Relaxed point defects in Sc2Te5O13 (P-1)

Each is one defect in a periodic cell, named by the atoms that it adds and removes. Nearby atoms may have rearranged, and its site needn't be the most stable one. Unless it was free, the lattice is the bulk crystal's, which may come from another functional.

O in place of one Sc atom (O79Sc11Te30, charge +3), loosely relaxed in r2SCAN+rVV10:
120
Lattice="-8.9409 -8.2019 -0.006 7.26 0.4772 10.3463 -10.852 8.2041 -0.0161" pbc="T T T"
O -3.515 -1.394 0.035
O -15.906 1.515 -0.003
O -9.613 1.467 0.113
Te -9.437 -3.085 0.237
Te -7.034 5.051 0.345
Te -13.526 5.159 0.416
O -5.538 2.665 0.488
O -12.043 2.785 0.632
O -7.512 0.032 0.883
O -13.962 0.179 0.903
O -5.224 -4.027 1.02
Te -12.457 -1.106 1.022
Te -5.973 -1.096 0.984
O -0.826 -0.046 0.993
Te -10.114 7.056 1.004
O -12.119 -4.137 1.099
O -9.637 4.085 1.243
O -7.869 -4.596 1.452
Sc -15.907 0.289 1.809
O -11.482 0.217 1.913
O -4.932 0.165 1.91
Sc -9.328 0.465 1.897
Sc -2.737 0.477 1.863
O -1.441 2.215 2.05
O -15.541 -1.805 2.143
O -2.389 -2.134 2.197
O -7.855 2.27 2.332
O -9.293 -1.715 2.39
O -14.065 3.117 2.433
O -8.982 7.966 2.37
O -8.171 -5.236 2.522
Sc -5.808 2.157 2.535
O -5.792 -6.195 2.62
Sc -12.285 2.199 2.658
O -6.565 -1.751 2.91
Te -4.916 -4.636 3.043
O -12.926 -1.79 2.98
O -3.785 2.056 2.954
Te -2.493 3.428 2.992
O -10.247 1.994 3.066
Te -9.077 3.475 3.134
O 0.12 -1.659 3.179
O -5.637 4.074 3.213
O -11.612 4.045 3.456
O -8.33 -4.459 3.574
O -14.933 0.123 3.654
Te -5.678 5.89 3.713
Te -1.473 -2.487 3.885
Te -8.176 -1.907 3.888
O -2.244 -0.13 3.894
O -8.501 0.02 4.064
O 0.229 1.002 4.207
Te 1.377 -0.556 4.453
O -6.115 1.327 4.491
O -12.816 1.492 4.61
O -1.898 2.654 4.804
O -8.447 6.116 4.77
O -4.448 -5.426 4.903
Te -4.792 -0.688 4.897
Te -11.439 -0.507 5.006
O -8.494 2.744 5.067
Te -14.562 1.045 5.248
Te -1.379 0.884 5.272
O -4.104 -2.437 5.385
O -10.595 -2.191 5.403
O 2.544 0.521 5.411
Te -7.628 1.125 5.592
O -0.008 -1.069 5.693
O -6.434 -0.989 5.842
O -13.05 -0.961 5.872
O -3.947 0.292 6.275
Te -6.855 -5.482 6.381
O -10.668 0.448 6.488
Te -4.453 2.806 6.536
Te -10.825 2.751 6.641
Te -8 5.402 7.033
O -6.759 -3.764 7.205
O 0.447 -3.624 7.22
Te -3.604 -3.116 7.235
O -6.148 2.165 7.16
Te -10.159 -2.984 7.289
O -2.229 -1.829 7.276
O 0.526 2.076 7.318
O -4.571 4.525 7.298
O -8.832 -1.636 7.358
O -6.556 6.583 7.534
O -5.645 -6.266 7.583
Sc -0.22 -1.692 7.736
O -1.508 -5.724 7.781
Sc -6.792 -1.82 7.809
O 1.853 -1.402 7.799
Sc -4.473 6.485 7.8
O -9.586 2.155 7.946
O -4.718 -1.835 8.039
O -3.402 2.134 7.957
O -2.394 6.451 8.114
Sc -3.275 0.019 8.306
Sc -9.73 0.041 8.416
O -1.054 0.216 8.398
O -7.555 0.205 8.507
O 5.776 0.334 8.49
Sc 3.48 0.137 8.585
O -7.967 4.424 8.848
O -0.593 4.648 9.137
O -2.988 -3.643 9.194
Te -0.045 1.586 9.227
O -5.012 0.415 9.437
Te -6.574 1.566 9.363
Te -2.275 -6.548 9.474
O 1.549 0.498 9.472
O -0.529 -2.299 9.746
O -11.439 0.616 9.74
O -7.081 -2.288 9.838
Te 1.403 -4.558 9.858
O -4.64 6.063 9.922
Te -5.59 -4.639 9.989
Te -3.157 3.613 10.097
O -2.955 -0.934 10.217
O -9.512 -0.932 10.323
O 4.149 1.814 10.263

O in place of one Sc atom (O79Sc11Te30, charge -1), loosely relaxed in r2SCAN+rVV10:
120
Lattice="-8.9409 -8.2019 -0.006 7.26 0.4772 10.3463 -10.852 8.2041 -0.0161" pbc="T T T"
O -3.046 1.449 0.108
O -16.293 1.437 0.184
O -9.525 1.579 0.203
Te -9.223 -3.314 0.259
Te -13.665 5.106 0.259
Te -7.047 5.078 0.293
O -7.879 -5.374 0.536
O -12.07 2.724 0.503
O -5.531 2.67 0.465
O -0.895 0.023 0.907
Te -12.523 -1.054 0.964
Te -5.919 -1.101 1.022
O -14.112 0.005 0.994
O -7.444 0.111 0.983
Te -10.197 7.095 1.018
O -12.052 -4.135 1.199
O -5.427 -4.098 1.199
O -9.676 4.162 1.281
O -18.154 0.24 1.887
O -4.917 0.201 1.913
O -11.519 0.257 1.886
Sc -2.738 0.432 1.929
Sc -15.934 0.432 1.974
Sc -9.36 0.458 1.972
O -10.208 -5.875 2.246
O -2.688 -1.701 2.348
O -14.467 2.331 2.279
O -7.849 2.379 2.33
O -9.365 -1.679 2.405
O -6.96 6.498 2.384
Sc -12.386 2.209 2.52
Sc -5.794 2.201 2.542
Sc -8.161 -6.015 2.607
O -6.564 -1.772 2.867
O -13.097 -1.736 2.92
O -10.765 6.477 2.906
O -6.106 -6.044 3.026
O -10.341 2.146 3.027
O -3.745 2.109 2.979
Te -4.812 -4.677 3.108
Te -9.084 3.547 3.126
Te -2.488 3.507 3.074
O -12.366 4.146 3.137
O -5.719 4.136 3.115
O -8.196 -4.061 3.157
Te -8.189 -2.264 3.752
Te -1.556 -2.267 3.754
Te -5.78 5.914 3.753
O -1.982 0.099 3.938
O -15.215 0.125 3.996
O -8.577 0.111 3.99
O -12.766 1.41 4.455
O -6.158 1.406 4.461
O 0.371 1.399 4.524
Te -11.386 -0.641 4.923
Te -4.738 -0.539 4.934
Te 1.813 -0.544 4.929
O -1.959 2.777 4.937
O -4.289 -5.39 4.958
O -8.537 2.775 5.011
O -10.638 -2.357 5.344
O -8.238 5.963 5.334
O -4.084 -2.341 5.356
Te -1.3 1.045 5.429
Te -14.379 1.094 5.381
Te -7.752 1.055 5.415
O -13.029 -0.919 5.822
O 0.204 -0.936 5.835
O -6.359 -0.845 5.905
O -3.81 0.486 6.174
O 2.605 0.434 6.348
O -10.614 0.3 6.374
Te -10.851 2.682 6.532
Te -6.874 -5.46 6.601
Te -4.389 2.839 6.554
O -2.027 -2.094 7.03
O -4.905 4.621 7.026
O 0.347 -3.749 7.097
Te -3.562 -3.113 7.145
O -7.03 -3.677 7.197
Te -10.031 -3.103 7.23
Te -7.733 5.228 7.209
O -6.512 6.667 7.348
O -8.847 -1.638 7.366
O -5.939 2.086 7.445
O -1.651 -5.831 7.505
O 0.467 2.103 7.479
Sc -0.142 -1.887 7.67
Sc -6.744 -1.717 7.811
O -3.061 2.699 7.83
Sc -4.469 6.46 7.754
O -9.705 2.069 7.895
O -5.695 -5.992 7.981
O -4.76 -2.003 8.027
O 1.925 -1.743 8.035
O -2.438 6.154 8.003
Sc -9.771 0.017 8.374
Sc 3.348 0.061 8.388
O 5.594 0.31 8.387
O -7.609 0.228 8.454
O -0.976 0.056 8.638
O -2.39 -0.235 9.003
O -7.191 4.633 9.127
O -2.888 -3.612 9.185
O -0.541 4.554 9.154
Te -2.335 -6.604 9.288
Te -6.579 1.576 9.279
O -11.648 0.446 9.386
O -5.101 0.412 9.514
O 1.507 0.501 9.473
Te -0.015 1.674 9.455
O -0.371 -2.407 9.727
O -4.756 5.996 9.797
O -7.061 -2.238 9.855
Te -5.522 -4.609 10.035
Te 1.112 -4.615 10.076
Te -3.141 3.662 10.085
O -9.558 -1.004 10.197
O 3.652 -0.936 10.229
O -2.481 -0.765 10.307

O in place of one Sc atom (O79Sc11Te30, charge -3), loosely relaxed in r2SCAN+rVV10:
120
Lattice="-8.9409 -8.2019 -0.006 7.26 0.4772 10.3463 -10.852 8.2041 -0.0161" pbc="T T T"
Te -9.255 -3.412 0.17
O -16.276 1.447 0.216
O -9.59 1.544 0.192
O -3.058 1.487 0.177
Te -13.679 5.142 0.262
Te -7.087 5.122 0.322
O -7.859 -5.412 0.53
O -12.081 2.743 0.489
O -5.52 2.805 0.631
O -7.502 0.052 0.888
Te -12.542 -1.052 0.967
Te -5.894 -1.021 0.985
O -14.114 0.024 1.014
O -0.929 -0.021 1.016
Te -10.232 7.085 1.048
O -11.97 -4.078 1.213
O -5.442 -4.09 1.26
O -9.66 4.135 1.29
O -18.171 0.253 1.887
O -11.522 0.275 1.856
O -4.944 0.251 1.981
Sc -2.738 0.449 1.977
Sc -15.946 0.454 1.996
Sc -9.313 0.553 1.986
O -10.208 -5.887 2.275
O -9.352 -1.592 2.281
O -7.866 2.334 2.345
O -14.465 2.365 2.277
O -2.735 -1.682 2.438
O -7.005 6.543 2.443
Sc -12.39 2.23 2.52
Sc -8.154 -6.016 2.574
Sc -5.788 2.251 2.61
O -6.564 -1.759 2.841
O -13.133 -1.786 2.878
O -10.763 6.453 2.945
O -3.74 2.201 3.034
O -6.111 -6.016 3.058
Te -4.814 -4.641 3.098
O -8.269 -4.033 3.077
O -10.348 2.179 3.052
Te -9.064 3.56 3.131
Te -2.431 3.553 3.096
O -12.385 4.163 3.133
O -5.884 4.168 3.256
Te -8.216 -2.229 3.657
Te -1.56 -2.268 3.8
Te -5.809 5.979 3.805
O -8.583 0.138 3.991
O -15.17 0.174 3.988
O -2.013 0.153 4.003
O -6.149 1.364 4.501
O 0.379 1.419 4.511
O -12.752 1.458 4.458
Te 1.782 -0.5 4.917
O -4.241 -5.343 4.961
Te -11.321 -0.529 4.968
Te -4.677 -0.509 5.047
O -8.494 2.802 5.009
O -1.914 2.842 4.973
O -8.247 6.016 5.311
O -10.599 -2.274 5.351
Te -14.357 1.141 5.404
Te -7.782 1.087 5.427
Te -1.268 1.102 5.466
O -3.699 -2.102 5.65
O 0.157 -0.95 5.79
O -12.963 -0.826 5.87
O -6.267 -0.864 6.014
O -3.825 0.641 6.223
O 2.58 0.498 6.312
O -10.486 0.407 6.358
Te -6.835 -5.351 6.541
Te -4.389 2.878 6.594
Te -11.072 3.089 6.659
O -1.368 -3.448 6.786
O -7.219 -3.591 7.108
O -4.763 4.679 7.096
Te -10.014 -3.027 7.246
O -9.884 4.563 7.194
Te -7.784 5.268 7.185
Te -3.518 -3.221 7.327
O 0.511 2.19 7.344
O -6.503 6.717 7.335
O -1.866 -6.005 7.432
O -8.853 -1.557 7.402
O -5.98 2.179 7.465
Sc -0.143 -1.873 7.672
Sc -4.48 6.529 7.78
O -5.67 -5.885 7.933
Sc -6.78 -1.688 7.864
O -3.109 2.641 7.913
O 1.959 -1.591 8.024
O -2.402 6.274 8.012
O -2.458 -1.648 8.095
O -4.954 -2.352 8.182
O -10.189 2.219 8.169
O -0.64 0.029 8.395
Sc -9.889 0.089 8.389
Sc 3.344 0.095 8.355
O 5.509 0.326 8.436
O -7.719 0.363 8.437
O -2.859 -4.003 9.212
Te -0.043 1.517 9.244
O -0.536 4.612 9.17
O -7.233 4.684 9.154
Te -2.359 -6.599 9.268
Te -6.613 1.619 9.295
O -11.759 0.329 9.398
O -5.207 0.35 9.441
O -2.78 -1.384 9.481
O 1.682 0.681 9.59
O -0.362 -2.562 9.675
O -4.758 6.019 9.816
O -7.095 -2.161 9.92
Te -5.551 -4.583 10.113
Te 1.127 -4.61 10.061
Te -3.141 3.645 10.063
O -9.579 -0.95 10.223
O 3.665 -0.887 10.265

O in place of one Sc atom (O79Sc11Te30, charge -5), loosely relaxed in r2SCAN+rVV10:
120
Lattice="-8.9409 -8.2019 -0.006 7.26 0.4772 10.3463 -10.852 8.2041 -0.0161" pbc="T T T"
O -9.573 1.493 0.161
O -2.965 1.481 0.304
Te -13.635 5.06 0.257
Te -7.005 5.069 0.278
Te -9.353 -3.45 0.399
O -12.048 2.729 0.46
O -5.416 2.777 0.644
O -9.172 -5.341 0.786
Te -12.231 -1.086 0.807
O -14.029 0.088 0.825
O -7.531 -0.063 0.936
Te -10.094 7.118 0.931
O -0.754 0.161 0.953
O -5.768 -4.335 1.114
Te -5.929 -1.143 1.075
O -9.625 4.104 1.186
O -11.816 -4.104 1.266
O -17.886 0.012 1.837
O -11.49 0.305 1.832
O -4.997 0.173 2.022
Sc -15.891 0.435 1.979
Sc -9.299 0.513 2.034
O -14.435 2.4 2.141
Sc -2.622 0.531 2.152
O -15.621 -1.668 2.298
O -7.784 2.328 2.267
O -2.589 -1.635 2.401
Sc -12.368 2.242 2.474
O -9.553 -1.486 2.566
Sc -5.668 2.26 2.649
O -6.746 -1.979 2.809
O -1.291 1.935 2.771
Te -4.935 -4.77 2.997
O 0.129 -1.667 3.041
O -10.282 2.195 3.018
O -12.253 4.16 3.03
O -6.045 -6.222 3.086
Te -8.967 3.551 3.063
O -12.918 -1.797 3.189
O -3.72 2.154 3.163
O -8.888 -3.976 3.339
O -5.774 4.163 3.259
Te -2.193 3.416 3.353
Te -1.488 -2.296 3.786
Te -8.384 -2.246 3.829
Te -5.692 5.98 3.828
O -15.074 0.16 3.983
O -8.497 0.246 4.018
O -2.078 -0.037 4.271
O -12.697 1.403 4.38
O -6.052 1.384 4.554
O 0.477 1.297 4.809
O -4.14 -5.291 4.858
Te -11.453 -0.605 4.85
Te 1.699 -0.45 4.918
O -8.331 2.9 4.92
Te -4.77 -0.601 4.98
O -1.88 2.751 5.251
O -4.073 -2.35 5.418
O -10.729 -2.33 5.395
Te -14.295 1.192 5.394
O -8.408 5.929 5.361
Te -7.702 1.156 5.457
Te -1.186 0.961 5.627
O -13.048 -0.828 5.841
O 0.143 -0.96 5.925
O -6.418 -0.918 5.868
O -10.627 0.331 6.311
O -4.003 0.326 6.417
O 2.606 0.379 6.378
Te -10.906 2.732 6.391
Te -6.744 -5.515 6.611
Te -4.37 2.803 6.601
O 0.104 -3.66 7.025
O -1.751 -5.81 7.099
Te -7.897 5.185 7.111
O -6.765 -3.689 7.158
O -4.187 4.582 7.188
O -6.501 6.428 7.222
Te -3.571 -3.074 7.267
Te -10.234 -3.005 7.273
O -8.864 -1.694 7.299
O -2.232 -1.739 7.363
O -6.035 2.338 7.365
O 0.579 2.2 7.534
O -9.584 2.1 7.655
Sc -6.817 -1.774 7.768
Sc -0.173 -1.84 7.834
Sc -4.508 6.644 7.826
O -5.567 -6.026 7.982
O -3.279 2.135 8.026
O -4.744 -1.836 8.053
O 1.885 -1.801 8.085
O -11.324 -1.721 8.093
Sc -9.815 0.049 8.312
Sc -3.191 0.015 8.395
Sc 3.543 0.021 8.376
O 5.499 0.149 8.36
O -7.59 0.21 8.431
O -0.984 0.179 8.555
O -3.003 -3.612 9.164
O -7.114 4.559 9.156
O -0.548 4.574 9.151
O -0.424 -5.229 9.345
O -5.055 0.451 9.413
Te 0.007 1.544 9.414
Te -6.714 1.551 9.431
O -11.552 0.473 9.536
O 1.584 0.463 9.545
Te -2.092 -6.24 9.698
Te -9.544 3.555 9.703
O -0.515 -2.48 9.787
O -7.045 -2.288 9.782
O -4.712 5.915 9.816
Te -3.121 3.613 10.031
O -9.505 -1.031 10.139
Te -5.41 -4.582 10.201
O 3.653 -1.023 10.208
O -3.159 -0.883 10.253
O -8.882 1.852 10.293

O in place of one Sc atom (O79Sc11Te30, charge +2, atomic moments summing to 2.6 μB), loosely relaxed in r2SCAN+rVV10:
120
Lattice="-8.9409 -8.2019 -0.006 7.26 0.4772 10.3463 -10.852 8.2041 -0.0161" pbc="T T T"
O -7.886 -5.533 0.028
O -16.116 1.359 0.059
O -3.019 1.421 0.131
O -9.621 1.463 0.073
Te -13.697 5.059 0.214
Te -9.339 -3.11 0.297
Te -7.028 5.006 0.259
O -12.084 2.722 0.506
O -5.455 2.702 0.511
O -14.097 0.017 0.878
O -7.507 0.049 0.938
Te -12.472 -1.151 0.982
Te -5.973 -1.111 0.98
O -0.867 0.033 0.959
Te -10.208 7.02 1.03
O -5.517 -4.194 1.11
O -11.995 -4.1 1.21
O -9.654 4.055 1.208
O -11.538 0.236 1.829
Sc -9.408 0.392 1.831
O -17.985 -0.062 1.903
O -4.944 0.178 1.9
Sc -2.769 0.278 1.878
Sc -16.004 0.286 1.974
O -10.114 -5.57 2.073
O -14.329 2.449 2.23
O -2.604 -1.855 2.327
O -7.701 2.493 2.325
O -6.734 6.317 2.326
O -9.35 -1.662 2.48
Sc -12.327 2.214 2.544
Sc -5.7 2.162 2.54
O -8.708 -5.584 2.579
O -6.012 -6.272 2.945
O -6.567 -1.777 2.902
O -3.594 2.017 2.907
Te -4.889 -4.826 3.045
O -12.967 -1.639 2.991
O -10.219 2.013 2.986
O -10.705 6.515 3.011
O -8.387 -4.493 3.13
Te -9.073 3.507 3.084
Te -2.647 3.615 3.131
O -12.042 4.098 3.187
O -5.19 4.074 3.254
Te -1.484 -2.343 3.778
Te -5.623 5.889 3.78
Te -8.156 -1.816 3.928
O -15.094 0.032 3.935
O -1.959 0.062 3.905
O -8.433 0.088 4.045
O -12.735 1.44 4.498
O -6.043 1.388 4.489
O 0.523 1.215 4.647
O -1.741 2.773 4.812
O -4.272 -5.413 4.912
Te -4.732 -0.652 4.941
Te 1.661 -0.462 4.92
Te -11.347 -0.471 4.958
O -8.402 2.835 5.01
O -10.567 -2.195 5.345
O -8.318 6.005 5.27
O -4.024 -2.374 5.411
Te -1.246 1.011 5.372
Te -14.384 1.06 5.362
Te -7.559 1.247 5.61
O -6.398 -0.963 5.82
O -12.98 -0.854 5.845
O 0.11 -0.992 5.86
O 2.593 0.442 6.291
O -3.966 0.342 6.353
O -10.565 0.465 6.429
Te -4.459 2.815 6.521
Te -6.784 -5.432 6.57
Te -10.974 2.799 6.631
O -6.207 2.269 7.078
O -4.586 4.592 7.116
Te -7.764 5.31 7.146
O -6.809 -3.66 7.222
Te -10.076 -3.025 7.208
Te -3.495 -3.04 7.285
O -8.806 -1.638 7.313
O -6.471 6.662 7.283
O -0.085 -3.652 7.352
O -2.219 -1.66 7.365
O 0.529 2.204 7.417
O -1.735 -5.954 7.469
Sc -6.762 -1.743 7.822
Sc -0.179 -1.673 7.836
Sc -4.429 6.531 7.795
O -5.641 -6.02 7.963
O 1.909 -1.71 8.008
O -9.785 2.224 8.041
O -3.53 2.19 8.049
O -2.361 6.351 8.027
O -4.696 -1.827 8.073
Sc -9.818 -0.019 8.418
Sc -3.254 0.053 8.392
Sc 3.414 0.094 8.407
O -1.068 0.315 8.43
O -7.624 0.234 8.465
O 5.609 0.277 8.468
O -7.236 4.621 9.014
O -0.526 4.563 9.064
O -2.892 -3.571 9.195
Te -0.036 1.628 9.31
Te -2.314 -6.603 9.389
O -11.645 0.406 9.443
O 1.503 0.447 9.444
O -5.099 0.382 9.462
Te -6.709 1.51 9.488
O -7.045 -2.274 9.828
O -0.447 -2.14 9.849
O -4.778 5.914 9.778
Te 1.118 -4.739 9.944
Te -3.187 3.611 10.033
Te -5.479 -4.627 10.055
O -9.521 -1.057 10.202
O 3.676 -0.943 10.243
O -2.932 -0.941 10.292

O in place of one Sc atom (O79Sc11Te30, charge -2, atomic moments summing to 0.9 μB), loosely relaxed in r2SCAN+rVV10:
120
Lattice="-8.9409 -8.2019 -0.006 7.26 0.4772 10.3463 -10.852 8.2041 -0.0161" pbc="T T T"
O -3.032 1.485 0.136
O -16.271 1.451 0.201
O -9.589 1.526 0.204
Te -9.302 -3.402 0.313
Te -13.666 5.121 0.257
Te -7.048 5.076 0.285
O -7.866 -5.443 0.538
O -12.092 2.73 0.498
O -5.5 2.77 0.548
O -7.505 0.029 0.898
O -0.898 0.018 0.914
Te -5.92 -1.055 0.986
Te -12.551 -1.041 0.983
O -14.13 0.033 1.038
Te -10.196 7.095 1.011
O -11.998 -4.094 1.207
O -5.456 -4.091 1.218
O -9.671 4.133 1.263
O -18.152 0.232 1.892
O -4.941 0.233 1.934
O -11.526 0.253 1.905
Sc -2.747 0.438 1.934
Sc -15.938 0.434 1.996
Sc -9.334 0.471 1.966
O -10.192 -5.877 2.266
O -7.858 2.328 2.32
O -14.459 2.363 2.275
O -9.34 -1.685 2.376
O -2.704 -1.689 2.365
O -6.977 6.511 2.417
Sc -12.384 2.216 2.516
Sc -8.145 -6.025 2.607
Sc -5.788 2.22 2.554
O -6.545 -1.765 2.859
O -10.769 6.464 2.889
O -6.093 -6.047 3.043
O -13.115 -1.749 2.969
O -3.735 2.141 2.991
O -10.34 2.152 3.03
Te -4.814 -4.659 3.106
Te -9.064 3.536 3.106
Te -2.458 3.516 3.099
O -12.363 4.153 3.135
O -8.162 -4.068 3.155
O -5.78 4.142 3.175
Te -8.164 -2.261 3.731
Te -1.558 -2.262 3.758
Te -5.805 5.927 3.793
O -1.973 0.117 3.941
O -15.195 0.146 4.007
O -8.571 0.109 3.991
O -12.741 1.424 4.46
O -6.155 1.416 4.475
O 0.393 1.389 4.523
O -4.244 -5.37 4.948
Te -11.38 -0.618 4.918
Te -4.735 -0.565 4.941
Te 1.782 -0.538 4.928
O -1.934 2.785 4.945
O -8.542 2.777 5.005
O -4.129 -2.376 5.359
O -10.655 -2.341 5.356
Te -1.276 1.04 5.441
Te -14.352 1.109 5.387
Te -7.75 1.058 5.417
O -8.288 5.96 5.358
O 0.153 -0.961 5.781
O -13.025 -0.879 5.83
O -6.366 -0.82 5.909
O -3.795 0.437 6.186
O 2.573 0.438 6.347
O -10.594 0.324 6.357
Te -6.761 -5.403 6.543
Te -10.816 2.756 6.568
Te -4.363 2.807 6.568
O -1.991 -2.352 6.907
O -4.785 4.617 7.002
O -6.882 -3.616 7.13
O 0.48 -3.709 7.169
Te -3.619 -3.179 7.155
Te -10.048 -3.079 7.233
Te -7.837 5.254 7.23
O -8.829 -1.643 7.354
O 0.565 2.274 7.405
O -6.536 6.643 7.36
O -1.622 -5.779 7.533
O -5.931 2.117 7.486
Sc -0.236 -1.801 7.727
Sc -4.483 6.454 7.741
Sc -6.719 -1.689 7.816
O -3.032 2.641 7.833
O -5.595 -5.972 7.919
O -9.691 2.067 7.911
O -4.739 -1.971 8.023
O -2.418 6.224 8.012
O 1.879 -1.674 8.062
O -0.662 0.108 8.328
Sc -9.787 0.005 8.361
Sc 3.362 0.086 8.377
O 5.616 0.315 8.376
O -7.624 0.247 8.458
O -2.779 -0.722 8.993
O -0.54 4.573 9.146
O -2.934 -3.687 9.196
Te -0.022 1.553 9.247
O -7.246 4.649 9.161
Te -2.33 -6.593 9.293
Te -6.615 1.598 9.302
O -11.638 0.462 9.398
O -5.149 0.42 9.545
O 1.662 0.631 9.559
O -0.485 -2.392 9.772
O -7.069 -2.226 9.844
O -4.757 5.972 9.774
Te -5.518 -4.575 10.071
Te 1.107 -4.614 10.089
Te -3.145 3.617 10.075
O -9.553 -0.997 10.198
O 3.693 -0.905 10.23
O -2.834 -0.999 10.304

O in place of one Sc atom (O79Sc11Te30, charge -4, atomic moments summing to 0.8 μB), loosely relaxed in r2SCAN+rVV10:
120
Lattice="-8.9409 -8.2019 -0.006 7.26 0.4772 10.3463 -10.852 8.2041 -0.0161" pbc="T T T"
O -10.343 -1.506 0.045
O -16.19 1.47 0.2
O -3.03 1.51 0.168
O -9.553 1.551 0.18
Te -9.458 -3.147 0.304
Te -13.701 5.117 0.284
Te -7.073 5.101 0.298
O -12.081 2.7 0.487
O -7.825 -5.549 0.567
O -5.5 2.789 0.57
Te -12.385 -1.071 0.806
O -7.469 0.076 0.945
Te -5.889 -1.039 0.975
O -0.882 0.044 1.021
O -14.023 0.128 0.951
Te -10.206 7.093 1.042
O -12.001 -4.078 1.224
O -5.464 -4.101 1.283
O -9.686 4.139 1.27
O -11.474 0.235 1.832
O -18.104 0.199 1.903
Sc -9.325 0.446 1.939
O -4.915 0.235 1.951
Sc -15.864 0.436 1.981
Sc -2.73 0.445 1.967
O -10.183 -5.831 2.309
O -15.752 -1.683 2.34
O -14.45 2.407 2.315
O -7.84 2.402 2.323
O -9.234 -1.73 2.39
O -2.683 -1.707 2.39
Sc -12.389 2.188 2.509
Sc -8.137 -6.028 2.585
Sc -5.784 2.247 2.562
O -6.473 -1.734 2.919
O -10.334 2.117 3.007
O -3.726 2.136 3.006
O -10.755 6.488 2.963
O -6.08 -6.095 3.06
Te -4.86 -4.66 3.134
O -12.989 -1.749 3.082
Te -9.111 3.544 3.105
Te -2.475 3.535 3.13
O -12.272 4.142 3.116
O -8.02 -4.087 3.228
O -5.661 4.144 3.215
Te -8.079 -2.275 3.771
Te -1.545 -2.294 3.786
Te -5.701 5.952 3.796
O -8.578 0.129 3.972
O -2.014 0.119 3.988
O -15.151 0.16 3.989
O -6.167 1.383 4.46
O 0.361 1.384 4.53
O -12.748 1.457 4.468
Te -11.352 -0.579 4.95
Te -4.74 -0.508 4.937
Te 1.755 -0.505 4.932
O -4.253 -5.356 5.001
O -8.501 2.811 4.984
O -1.939 2.803 4.977
O -10.643 -2.323 5.355
O -3.957 -2.257 5.405
Te -14.355 1.126 5.409
Te -7.79 1.09 5.405
O -8.326 5.993 5.352
Te -1.3 1.051 5.478
O 0.127 -0.936 5.809
O -12.985 -0.832 5.888
O -6.34 -0.838 5.922
O -3.868 0.582 6.154
O 2.568 0.484 6.333
O -10.514 0.347 6.364
Te -6.827 -5.367 6.534
Te -4.45 2.859 6.576
O -1.441 -3.617 6.66
Te -11.031 3.005 6.659
O -7.193 -3.585 7.05
O -4.846 4.665 7.053
Te -10.063 -3.058 7.245
Te -7.877 5.281 7.221
Te -3.377 -2.924 7.257
O -10.015 4.573 7.255
O -8.889 -1.592 7.391
O -6.006 2.143 7.44
O 0.52 2.216 7.368
O -6.553 6.702 7.363
O -1.801 -6.068 7.46
O -2.327 -1.45 7.481
Sc -0.293 -1.829 7.712
Sc -6.814 -1.685 7.793
Sc -4.524 6.499 7.773
O -5.677 -5.886 7.943
O -3.165 2.652 7.901
O -2.457 6.22 8.021
O -4.918 -2.215 8.065
O 1.893 -1.575 8.062
O -10.075 2.175 8.149
Sc -9.88 0.07 8.375
O -0.672 0.103 8.444
Sc 3.33 0.093 8.37
O -7.701 0.309 8.468
O 5.516 0.32 8.485
O -2.929 -3.663 9.13
O -0.58 4.586 9.165
O -7.3 4.679 9.188
Te -2.353 -6.577 9.293
Te -0.022 1.565 9.283
O -11.733 0.37 9.431
O -5.139 0.388 9.414
Te -6.645 1.599 9.356
O 1.687 0.662 9.613
O -0.558 -2.324 9.788
O -7.12 -2.222 9.812
O -4.795 5.988 9.807
Te -5.524 -4.558 10.081
Te 1.081 -4.625 10.106
Te -3.151 3.626 10.05
O -9.59 -0.977 10.215
O 3.646 -0.904 10.289
